Relaxed point defects in CdSc2S4 (Fd-3m)

Each is one defect in a periodic cell, named by the atoms that it adds and removes. Nearby atoms may have rearranged, and its site needn't be the most stable one. Unless it was free, the lattice is the bulk crystal's, which may come from another functional.

Sc in place of one Cd atom (Cd15S64Sc33, charge +1), relaxed in r2SCAN+rVV10:
112
Lattice="10.736 -10.736 0 10.736 0 10.736 0 -10.736 10.736" pbc="T T T"
S 7.942 -8.16 2.579
S 2.579 -2.798 2.58
Sc 5.364 -8.049 2.688
Sc 2.69 -5.375 2.688
S 10.666 -10.809 2.757
S 5.261 -5.477 2.789
Cd 9.386 -6.701 4.03
Cd 4.038 -1.353 4.03
S 10.635 -13.302 5.248
S 8.173 -10.838 5.248
S 5.263 -7.949 5.26
S 2.79 -5.476 5.26
Sc 8.055 -13.418 5.365
Sc 10.746 -10.729 5.391
Sc 13.413 -8.062 5.392
Sc 2.69 -8.049 5.361
Sc 5.369 -5.37 5.366
S 13.318 -10.634 5.479
S 10.84 -8.156 5.477
S 7.943 -5.259 5.478
S 5.479 -2.796 5.478
Cd 12.074 -14.764 6.713
Cd 6.711 -9.401 6.713
S 7.942 -13.531 7.942
S 10.847 -10.629 7.945
S 2.579 -8.158 7.941
S 13.312 -8.162 7.946
S 5.482 -5.257 7.939
S 7.941 -2.798 7.939
Sc 8.055 -16.107 8.053
Sc 5.366 -13.418 8.053
Sc 13.425 -10.742 8.057
Sc 10.733 -8.049 8.056
Sc 8.054 -5.371 8.051
Sc 5.368 -2.684 8.051
S 10.634 -16.224 8.17
S 13.528 -13.313 8.158
S 5.249 -10.839 8.171
S 15.997 -10.844 8.158
S 8.161 -7.947 8.158
S 10.63 -5.478 8.158
Cd 9.392 -12.082 9.384
Cd 4.038 -6.7 9.377
Cd 14.768 -6.706 9.384
Cd 9.385 -1.353 9.378
S 8.173 -16.224 10.633
S 5.249 -13.302 10.634
S 15.998 -13.315 10.629
S 13.527 -10.843 10.629
S 10.631 -7.948 10.628
S 8.16 -5.476 10.629
S 10.661 -18.713 10.663
Sc 10.746 -16.078 10.743
Sc 13.425 -13.416 10.731
S 2.76 -10.813 10.663
Sc 5.396 -10.728 10.744
Sc 16.1 -10.742 10.731
Sc 18.762 -8.062 10.743
Sc 8.058 -8.049 10.731
Sc 10.733 -5.375 10.73
Sc 13.412 -2.713 10.744
S 13.318 -15.996 10.84
S 10.844 -13.525 10.843
S 7.949 -10.63 10.844
S 18.679 -10.635 10.84
S 5.478 -8.155 10.84
S 16.209 -8.161 10.843
S 13.314 -5.266 10.844
S 10.839 -2.795 10.84
Sc 12.079 -20.13 12.072
Cd 6.711 -14.764 12.074
Cd 17.447 -14.764 12.083
Cd 12.079 -9.396 12.081
S 10.844 -15.994 13.314
S 13.312 -13.528 13.311
S 5.481 -10.631 13.315
S 16.213 -10.628 13.311
S 7.946 -8.163 13.312
S 10.847 -5.262 13.311
Sc 13.414 -16.081 13.412
Sc 10.732 -13.417 13.424
Sc 8.059 -10.742 13.424
Sc 18.767 -10.73 13.411
Sc 5.393 -8.059 13.412
Sc 10.744 -2.708 13.412
S 13.492 -18.717 13.495
S 15.986 -16.224 13.521
S 8.161 -13.314 13.524
S 18.908 -13.302 13.521
S 10.63 -10.845 13.525
S 13.529 -7.947 13.525
Cd 14.767 -12.082 14.76
Cd 9.391 -6.706 14.761
S 15.987 -18.687 15.985
S 13.523 -16.224 15.984
S 10.632 -13.316 15.996
S 8.159 -10.842 15.996
Sc 16.103 -16.107 16.1
Sc 8.054 -13.421 16.101
Sc 10.732 -10.743 16.097
S 18.68 -15.996 16.213
S 16.213 -13.529 16.212
S 13.313 -10.63 16.209
S 10.844 -8.161 16.209
Cd 17.446 -20.127 17.449
Cd 12.085 -14.764 17.449
S 16.216 -15.994 18.678
S 10.843 -10.631 18.677
Sc 13.413 -10.729 18.761
Sc 10.743 -8.06 18.761
S 18.908 -18.686 18.905
S 13.523 -13.301 18.907

One interstitial Sc atom (Cd16S64Sc33, charge +3), relaxed in r2SCAN+rVV10:
113
Lattice="10.736 -10.736 0 10.736 0 10.736 0 -10.736 10.736" pbc="T T T"
Sc 8.062 -8.06 0.001
Sc 2.669 -2.667 0
S 7.943 -8.06 2.579
S 2.666 -2.787 2.579
Sc 5.366 -8.062 2.698
Sc 2.669 -5.365 2.699
Sc 10.888 -13.33 2.774
Sc 8.139 -10.573 2.773
S 5.243 -5.487 2.809
S 10.715 -10.753 2.872
Cd 9.434 -6.686 4.058
Cd 4.047 -1.305 4.059
S 5.188 -7.982 5.277
S 2.75 -5.544 5.276
Sc 5.306 -5.427 5.343
Sc 8.009 -2.727 5.337
S 10.719 -13.233 5.35
S 8.238 -10.749 5.35
Sc 10.808 -10.664 5.441
Sc 8.14 -13.329 5.521
S 13.392 -10.574 5.533
S 10.899 -8.08 5.532
S 7.88 -5.312 5.497
S 5.425 -2.854 5.502
Cd 12.106 -14.774 6.745
Cd 6.696 -9.366 6.742
S 2.363 -8.361 7.741
S 7.918 -2.821 7.937
Sc 8.064 -16.1 8.04
S 7.943 -13.523 8.038
Sc 5.366 -13.403 8.038
S 10.902 -10.572 8.024
S 13.346 -8.128 7.98
Sc 8.082 -5.37 8.019
Sc 5.37 -2.657 8.026
S 10.64 -16.282 8.121
S 5.187 -10.825 8.123
Sc 13.466 -10.705 8.099
Sc 10.77 -8.008 8.098
S 5.418 -5.321 8.117
S 13.559 -13.304 8.188
S 16.048 -10.87 8.228
S 8.171 -7.917 8.187
S 10.605 -5.427 8.223
Cd 3.729 -7.046 9.072
Cd 9.434 -12.044 9.41
Cd 14.79 -6.677 9.418
Cd 9.366 -1.367 9.403
S 10.642 -18.719 10.558
S 8.176 -16.218 10.616
S 5.247 -13.296 10.615
S 2.752 -10.824 10.559
Sc 10.71 -16.165 10.674
Sc 16.099 -16.097 10.737
S 16.064 -13.49 10.695
Sc 13.398 -13.396 10.737
S 13.595 -10.87 10.681
Sc 5.308 -10.763 10.678
Sc 8.085 -8.084 10.736
S 10.609 -7.881 10.679
S 7.989 -5.421 10.686
S 13.491 -16.061 10.78
S 10.873 -13.592 10.794
Sc 16.168 -10.708 10.8
S 7.882 -10.608 10.795
S 5.422 -7.987 10.787
Sc 10.764 -5.306 10.796
S 18.722 -10.639 10.916
S 16.22 -8.174 10.858
S 13.297 -5.246 10.858
S 10.825 -2.75 10.916
Cd 12.105 -20.099 12.071
Cd 6.68 -14.787 12.057
Cd 12.046 -9.432 12.063
Cd 17.785 -14.466 12.404
S 10.872 -16.045 13.247
S 13.306 -13.556 13.287
S 5.429 -10.604 13.25
S 7.918 -8.168 13.286
S 16.059 -16.153 13.357
Sc 13.394 -16.103 13.448
Sc 10.707 -13.464 13.375
Sc 8.01 -10.768 13.376
S 16.285 -10.638 13.353
S 13.526 -7.941 13.435
S 10.826 -5.185 13.35
S 13.559 -18.652 13.537
S 8.131 -13.344 13.494
S 10.574 -10.9 13.451
Sc 5.372 -8.082 13.454
S 19.099 -13.097 13.732
Cd 14.777 -12.103 14.729
Cd 9.367 -6.695 14.731
S 10.576 -13.389 15.941
S 8.083 -10.896 15.942
S 16.05 -18.615 15.976
S 13.593 -16.158 15.972
Sc 10.666 -10.806 16.033
Sc 13.331 -8.138 15.952
Sc 13.465 -18.743 16.137
Sc 16.165 -16.041 16.13
S 13.236 -10.717 16.123
S 10.752 -8.236 16.124
S 18.72 -15.923 16.197
S 16.283 -13.485 16.198
Cd 17.425 -20.168 17.416
Cd 12.042 -14.781 17.414
S 10.755 -10.713 18.602
S 16.225 -15.977 18.665
Sc 13.332 -10.886 18.7
Sc 10.576 -8.137 18.701
S 18.798 -18.677 18.895
S 13.525 -13.401 18.894
